Relaxed surfaces of Co2FeAl (Fm-3m)

Miller indices refer to the conventional cell with roughly a = 5.7 Å. A slab's termination, or an adsorbate's site, needn't be the most stable one. Unless it was free, the lattice is the bulk crystal's, which may come from another functional.

A (110) slab with C added as an adsorbate (Al10CCo20Fe10, net moment 48.7 μB), relaxed in RPBE with the first 24 atoms held:
41
Lattice="4.0654 5.7494 0 -4.0654 5.7494 0 0 0 22.2709" pbc="T T F"
Al 0 2.875 5.728
Al 0 8.624 5.728
Fe 0 0 5.878
Co -2.033 4.31 5.892
Co 2.033 4.31 5.892
Fe 0 5.749 5.878
Co -2.033 7.189 5.892
Co 2.033 7.189 5.892
Co 0 1.443 7.845
Fe -2.033 2.875 7.833
Fe 2.033 2.875 7.833
Co 0 4.306 7.845
Co 0 7.193 7.845
Co 0 10.055 7.845
Al -2.033 5.749 7.878
Al 2.033 5.749 7.878
Fe 0 0 9.885
Al 0 2.875 9.885
Co -2.033 4.308 9.885
Co 2.033 4.308 9.885
Fe 0 5.749 9.885
Co -2.033 7.191 9.885
Co 2.033 7.191 9.885
Al 0 8.624 9.885
Co 0.013 1.442 11.934
Fe 2.033 2.915 11.896
Co -0.012 4.308 11.934
Al 2.033 5.749 11.88
Co -0.012 7.191 11.934
Fe 2.033 8.584 11.896
Co 0.013 10.057 11.934
Al -2.032 5.749 11.951
Co -2.032 4.072 13.888
Co 2.034 4.367 13.862
Co 2.034 7.132 13.862
Co -2.032 7.427 13.888
Fe -4.044 5.749 13.953
Fe -0.02 5.749 13.953
Al 0.001 2.875 14.067
Al 0.001 8.624 14.067
C -2.031 5.749 14.417

A (110) slab with O added as an adsorbate (Al10Co20Fe10O, net moment 50.6 μB), relaxed in RPBE with the first 24 atoms held:
41
Lattice="4.0654 5.7494 0 -4.0654 5.7494 0 0 0 22.2709" pbc="T T F"
Al 0 2.875 5.728
Al 0 8.624 5.728
Fe 0 0 5.878
Co -2.033 4.31 5.892
Co 2.033 4.31 5.892
Fe 0 5.749 5.878
Co -2.033 7.189 5.892
Co 2.033 7.189 5.892
Co 0 1.443 7.845
Fe -2.033 2.875 7.833
Fe 2.033 2.875 7.833
Co 0 4.306 7.845
Co 0 7.193 7.845
Co 0 10.055 7.845
Al -2.033 5.749 7.878
Al 2.033 5.749 7.878
Fe 0 0 9.885
Al 0 2.875 9.885
Co -2.033 4.308 9.885
Co 2.033 4.308 9.885
Fe 0 5.749 9.885
Co -2.033 7.191 9.885
Co 2.033 7.191 9.885
Al 0 8.624 9.885
Co -0.013 1.445 11.925
Fe 2.021 2.87 11.935
Co -0.007 4.301 11.928
Al -2.047 5.758 11.881
Al 2.03 5.755 11.901
Co 0.001 7.19 11.924
Fe 2.027 8.625 11.943
Co -0.004 10.06 11.912
Co 2.018 4.285 13.856
Co -2.067 4.358 13.851
Fe -0.012 5.749 13.883
Co -1.999 7.183 13.874
Co 2.016 7.181 13.921
Fe -0.02 11.453 13.949
Al 0.004 8.63 14.007
Al -0.015 2.96 14.105
O -0.426 1.449 15.057

A (110) slab with O added as an adsorbate (Al10Co20Fe10O, net moment 50.9 μB), relaxed in RPBE with the first 24 atoms held:
41
Lattice="4.0654 5.7494 0 -4.0654 5.7494 0 0 0 22.2709" pbc="T T F"
Al 0 2.875 5.728
Al 0 8.624 5.728
Fe 0 0 5.878
Co -2.033 4.31 5.892
Co 2.033 4.31 5.892
Fe 0 5.749 5.878
Co -2.033 7.189 5.892
Co 2.033 7.189 5.892
Co 0 1.443 7.845
Fe -2.033 2.875 7.833
Fe 2.033 2.875 7.833
Co 0 4.306 7.845
Co 0 7.193 7.845
Co 0 10.055 7.845
Al -2.033 5.749 7.878
Al 2.033 5.749 7.878
Fe 0 0 9.885
Al 0 2.875 9.885
Co -2.033 4.308 9.885
Co 2.033 4.308 9.885
Fe 0 5.749 9.885
Co -2.033 7.191 9.885
Co 2.033 7.191 9.885
Al 0 8.624 9.885
Co 0 1.447 11.913
Fe -2.025 2.869 11.948
Fe 2.025 2.869 11.948
Co 0 4.311 11.925
Al -2.043 5.761 11.896
Al 2.043 5.761 11.896
Co 0 7.191 11.929
Co 0 10.047 11.907
Co -2.046 4.329 13.856
Co 2.046 4.329 13.856
Fe 0 5.769 13.883
Co -2.072 7.185 13.93
Co 2.072 7.185 13.93
Fe 0 11.419 13.921
Al 0 8.613 14.008
Al 0 3.024 14.102
O 0 1.455 15.021

A (110) slab with O added as an adsorbate (Al10Co20Fe10O, net moment 50.9 μB), relaxed in RPBE with the first 24 atoms held:
41
Lattice="4.0654 5.7494 0 -4.0654 5.7494 0 0 0 22.2709" pbc="T T F"
Al 0 2.875 5.728
Al 0 8.624 5.728
Fe 0 0 5.878
Co -2.033 4.31 5.892
Co 2.033 4.31 5.892
Fe 0 5.749 5.878
Co -2.033 7.189 5.892
Co 2.033 7.189 5.892
Co 0 1.443 7.845
Fe -2.033 2.875 7.833
Fe 2.033 2.875 7.833
Co 0 4.306 7.845
Co 0 7.193 7.845
Co 0 10.055 7.845
Al -2.033 5.749 7.878
Al 2.033 5.749 7.878
Fe 0 0 9.885
Al 0 2.875 9.885
Co -2.033 4.308 9.885
Co 2.033 4.308 9.885
Fe 0 5.749 9.885
Co -2.033 7.191 9.885
Co 2.033 7.191 9.885
Al 0 8.624 9.885
Co 0.01 1.438 11.931
Fe -2.025 2.881 11.929
Co 0 4.315 11.922
Al -2.027 5.749 11.878
Al 2.051 5.749 11.894
Co 0 7.183 11.922
Fe -2.025 8.618 11.929
Co 0.01 10.061 11.931
Co -2.045 4.331 13.927
Co 2.042 4.298 13.863
Fe 0.074 5.749 13.923
Co -2.045 7.168 13.927
Co 2.042 7.2 13.863
Al -0.01 2.913 14.002
Fe 4.011 5.749 13.995
Al -0.01 8.585 14.002
O -2.506 5.749 15.071
